Relaxed surfaces of Mn3Fe3Cu2 (Pmmm)

Miller indices refer to the conventional cell with roughly a = 3.6 Å, b = 3.6 Å, c = 7.5 Å. A slab's termination, or an adsorbate's site, needn't be the most stable one. Unless it was free, the lattice is the bulk crystal's, which may come from another functional.

A (112) slab (10 Cu, 15 Fe and 15 Mn atoms, net moment 58.6 μB), relaxed in r2SCAN:
40
Lattice="5.1666 0 0 -0.2689 9.1399 0 0 0 22.8263" pbc="T T F"
Mn 1.461 0.792 7.037
Mn 3.884 5.36 7.04
Fe -0.039 7.68 7.117
Mn 2.529 7.652 7.051
Cu 4.047 0.824 7.184
Cu 1.281 5.342 7.194
Fe 0.016 3.035 7.259
Fe 2.622 3.077 7.296
Fe 2.631 6.194 9.234
Mn 3.84 8.472 9.227
Fe 0.179 1.638 9.302
Fe 2.749 1.646 9.286
Mn 1.367 3.949 9.341
Cu 3.965 3.94 9.32
Mn 0.023 6.217 9.26
Cu 1.267 8.501 9.253
Fe 0.269 0.201 11.413
Fe 2.852 0.201 11.413
Cu 1.5 2.475 11.441
Fe 0.134 4.771 11.413
Mn 2.718 4.771 11.413
Mn 1.36 7.03 11.364
Cu 3.936 7.067 11.385
Mn 4.075 2.512 11.463
Cu 1.471 5.601 13.507
Mn 4.068 5.593 13.485
Fe 0.09 7.904 13.525
Fe 2.687 7.896 13.54
Cu 4.169 1.041 13.574
Mn 1.596 1.07 13.6
Mn 0.246 3.324 13.566
Fe 2.805 3.348 13.592
Fe 2.814 6.465 15.53
Cu 4.155 4.2 15.632
Fe 0.253 6.507 15.567
Cu 1.388 8.717 15.643
Fe 0.308 1.862 15.709
Mn 2.906 1.889 15.776
Mn 1.552 4.181 15.786
Mn 3.974 8.75 15.79

A (010) slab (6 Cu, 9 Fe and 9 Mn atoms, net moment 35.6 μB), relaxed in r2SCAN with the first 8 atoms held:
24
Lattice="3.557 0 0 0 7.5443 0 0 0 23.648" pbc="T T F"
Fe 1.778 0 10.887
Mn 0 1.861 10.887
Fe 1.778 3.772 10.887
Mn 0 5.684 10.887
Mn 0 0 12.761
Cu 1.778 1.885 12.761
Fe 0 3.772 12.761
Cu 1.778 5.659 12.761
Mn 0 1.893 7.059
Mn 0 5.651 7.059
Fe 1.778 0 7.168
Fe 1.778 3.772 7.362
Mn 0 0 9.006
Cu 1.778 1.857 9.031
Fe 0 3.772 9.006
Cu 1.778 5.687 9.031
Mn 0 1.838 14.617
Fe 1.778 3.772 14.614
Mn 0 5.706 14.617
Fe 1.778 0 14.727
Fe 0 3.772 16.33
Cu 1.778 1.94 16.425
Cu 1.778 5.604 16.425
Mn 0 0 16.614

A (100) slab (6 Cu, 9 Fe and 9 Mn atoms, net moment 35.4 μB), relaxed in r2SCAN with the first 8 atoms held:
24
Lattice="3.7472 0 0 0 7.5443 0 0 0 23.1725" pbc="T T F"
Mn 0 0 10.697
Mn 1.874 1.861 10.697
Fe 0 3.772 10.697
Mn 1.874 5.684 10.697
Fe 1.874 0 12.475
Cu 0 1.885 12.475
Fe 1.874 3.772 12.475
Cu 0 5.659 12.475
Mn 0 0 7.112
Mn 1.874 1.903 7.144
Mn 1.874 5.641 7.144
Fe 0 3.772 7.386
Fe 1.874 0 8.864
Cu 0 1.849 8.941
Cu 0 5.695 8.941
Fe 1.874 3.772 8.966
Fe 0 3.772 14.239
Mn 0 0 14.276
Mn 1.874 1.832 14.257
Mn 1.874 5.713 14.257
Fe 1.874 3.772 15.845
Cu 0 1.911 15.974
Cu 0 5.633 15.974
Fe 1.874 0 16.089
